Relaxed structures: I4/mmm In(110) on Pm-3m Cu3Au(100)

5 cells of In(110) on 4 of Cu3Au(100), with [1-13] along [010]; the film is strained by +0.8% and −0.2% in the plane and −0.4% along its normal. The learned potential PET-MAD placed the film on the substrate, for up to three pairs of terminations. DFT then relaxed up to 6 Å on each side of the interface, with the rest of the substrate held and the rest of the film rigid, and the same atoms of each slab alone.

The interface (Au16Cu48In25), relaxed in r2SCAN+rVV10:
89
Lattice="7.4519 0 0 0 7.4519 0 0 0 38.4" pbc="T T F"
Au 3.724 3.723 7.038
Au 7.45 3.723 7.038
Au 3.724 7.449 7.038
Au 7.45 7.449 7.038
Cu 1.863 1.86 7.176
Cu 5.589 1.86 7.176
Cu 1.863 5.586 7.176
Cu 5.589 5.586 7.176
Cu 0.003 1.861 8.897
Cu 3.729 1.861 8.897
Cu 1.863 3.723 8.897
Cu 5.589 3.723 8.897
Cu 0.003 5.587 8.897
Cu 3.729 5.587 8.897
Cu 1.863 7.449 8.897
Cu 5.589 7.449 8.897
Cu 1.862 1.862 10.747
Cu 5.588 1.862 10.747
Cu 1.862 5.588 10.747
Cu 5.588 5.588 10.747
Au 3.725 0 10.757
Au 7.451 0 10.757
Au 3.725 3.725 10.757
Au 7.451 3.725 10.757
Cu 1.863 0 12.599
Cu 5.589 0 12.599
Cu 0 1.863 12.599
Cu 3.726 1.863 12.599
Cu 1.863 3.726 12.599
Cu 5.589 3.726 12.599
Cu 0 5.589 12.599
Cu 3.726 5.589 12.599
Au 0 0 14.462
Au 3.726 0 14.462
Cu 1.863 1.863 14.462
Cu 5.589 1.863 14.462
Au 0 3.726 14.462
Au 3.726 3.726 14.462
Cu 1.863 5.589 14.462
Cu 5.589 5.589 14.462
Cu 1.874 0.003 16.32
Cu 0.003 1.855 16.303
Cu 3.73 1.852 16.321
Cu 1.872 3.728 16.303
Cu 5.581 3.724 16.303
Cu 3.723 5.6 16.321
Cu 7.45 5.597 16.303
Cu 5.579 7.448 16.321
Au 0.001 3.725 18.113
Au 0.001 0 18.155
Au 3.727 0 18.214
Cu 1.874 1.851 18.177
Cu 5.578 1.853 18.177
Au 3.727 3.726 18.155
Cu 1.876 5.599 18.177
Cu 5.58 5.6 18.177
Cu 0.038 1.862 19.974
Cu 5.589 3.689 19.972
Cu 1.865 3.761 19.973
Cu 7.418 5.59 19.972
Cu 5.625 0.046 20.102
Cu 3.681 1.897 20.102
Cu 3.772 5.554 20.102
Cu 1.83 7.407 20.103
In 5.926 2.083 22.067
In 1.646 2.201 22.069
In 5.811 5.253 22.065
In 1.526 5.37 22.066
In 3.728 7.45 22.111
In 7.435 3.719 24.518
In 1.446 0.5 24.586
In 4.219 2.257 24.586
In 3.204 5.177 24.593
In 5.978 6.936 24.595
In 3.716 0 27.1
In 6.696 1.49 27.1
In 2.225 2.981 27.1
In 5.206 4.471 27.1
In 0.735 5.962 27.1
In 1.481 0.74 29.427
In 4.462 2.23 29.427
In 7.443 3.721 29.427
In 2.971 5.211 29.427
In 5.952 6.701 29.427
In 6.698 1.489 31.754
In 2.226 2.979 31.754
In 5.207 4.47 31.754
In 0.736 5.96 31.754
In 3.717 7.451 31.754

The strained slab of I4/mmm In(110) alone (In25), relaxed in r2SCAN+rVV10:
25
Lattice="7.4519 0 0 0 7.4519 0 0 0 22.4" pbc="T T F"
In 6.7 1.487 6.421
In 2.223 2.972 6.424
In 5.215 4.461 6.424
In 0.741 5.946 6.422
In 3.721 7.443 6.4
In 1.488 0.731 8.82
In 4.461 2.22 8.821
In 7.445 3.715 8.837
In 2.978 5.21 8.822
In 5.953 6.699 8.819
In 6.701 1.485 11.212
In 2.23 2.975 11.212
In 5.21 4.465 11.212
In 0.739 5.956 11.212
In 3.72 7.446 11.212
In 1.486 0.734 13.538
In 4.466 2.224 13.538
In 7.447 3.715 13.538
In 2.976 5.205 13.538
In 5.957 6.696 13.538
In 6.702 1.483 15.865
In 2.231 2.974 15.865
In 5.212 4.464 15.865
In 0.741 5.954 15.865
In 3.721 7.445 15.865

The interface (Au16Cu48In25), relaxed in r2SCAN+rVV10:
89
Lattice="7.4519 0 0 0 7.4519 0 0 0 38.4" pbc="T T F"
Cu 3.724 1.86 6.984
Cu 7.449 1.86 6.984
Cu 1.861 3.721 6.984
Cu 5.587 3.721 6.984
Cu 3.724 5.586 6.984
Cu 7.449 5.586 6.984
Cu 1.861 7.447 6.984
Cu 5.587 7.447 6.984
Au 3.725 0 8.79
Au 7.451 0 8.79
Cu 1.861 1.862 8.781
Cu 5.587 1.862 8.781
Au 3.725 3.726 8.79
Au 7.451 3.726 8.79
Cu 1.861 5.588 8.781
Cu 5.587 5.588 8.781
Cu 3.717 1.862 10.649
Cu 7.443 1.862 10.649
Cu 1.861 3.724 10.649
Cu 5.587 3.724 10.649
Cu 3.717 5.588 10.649
Cu 7.443 5.588 10.649
Cu 1.861 7.45 10.649
Cu 5.587 7.45 10.649
Au 0 0 12.501
Au 3.726 0 12.501
Cu 1.863 1.863 12.501
Cu 5.589 1.863 12.501
Au 0 3.726 12.501
Au 3.726 3.726 12.501
Cu 1.863 5.589 12.501
Cu 5.589 5.589 12.501
Cu 1.863 0 14.364
Cu 5.589 0 14.364
Cu 0 1.863 14.364
Cu 3.726 1.863 14.364
Cu 1.863 3.726 14.364
Cu 5.589 3.726 14.364
Cu 0 5.589 14.364
Cu 3.726 5.589 14.364
Au 3.731 0.003 16.204
Au 7.45 0.006 16.203
Cu 1.863 1.865 16.22
Cu 5.588 1.865 16.248
Au 3.727 3.722 16.205
Au 7.447 3.725 16.204
Cu 1.863 5.59 16.243
Cu 5.588 5.589 16.219
Cu 1.871 0.052 18.031
Cu 1.858 3.68 18.039
Cu 3.773 5.579 18.037
Cu 7.402 5.592 18.033
Cu 5.594 0.028 18.082
Cu 3.751 1.862 18.09
Cu 7.425 1.878 18.084
Cu 5.579 3.701 18.092
Cu 1.855 5.608 19.595
Cu 1.865 1.854 19.774
Cu 5.592 5.584 19.774
Cu 5.583 1.874 19.858
Au 0.048 3.777 20.028
Au 3.662 3.771 20.04
Au 0.04 7.422 19.998
Au 3.697 7.396 20.011
In 0.367 1.822 22.093
In 3.376 1.836 22.091
In 5.612 4.066 22.093
In 1.931 5.378 22.133
In 5.596 7.074 22.09
In 2.689 0.206 24.579
In 5.619 1.813 24.58
In 1.141 3.34 24.637
In 4.093 4.763 24.636
In 7.226 6.314 24.581
In 0.423 1.068 27.065
In 3.404 2.558 27.065
In 6.385 4.049 27.065
In 1.914 5.539 27.065
In 4.895 7.029 27.065
In 2.66 0.317 29.391
In 5.641 1.808 29.391
In 1.17 3.298 29.391
In 4.15 4.788 29.391
In 7.131 6.279 29.391
In 0.425 1.067 31.718
In 3.405 2.557 31.718
In 6.386 4.047 31.718
In 1.915 5.538 31.718
In 4.896 7.028 31.718
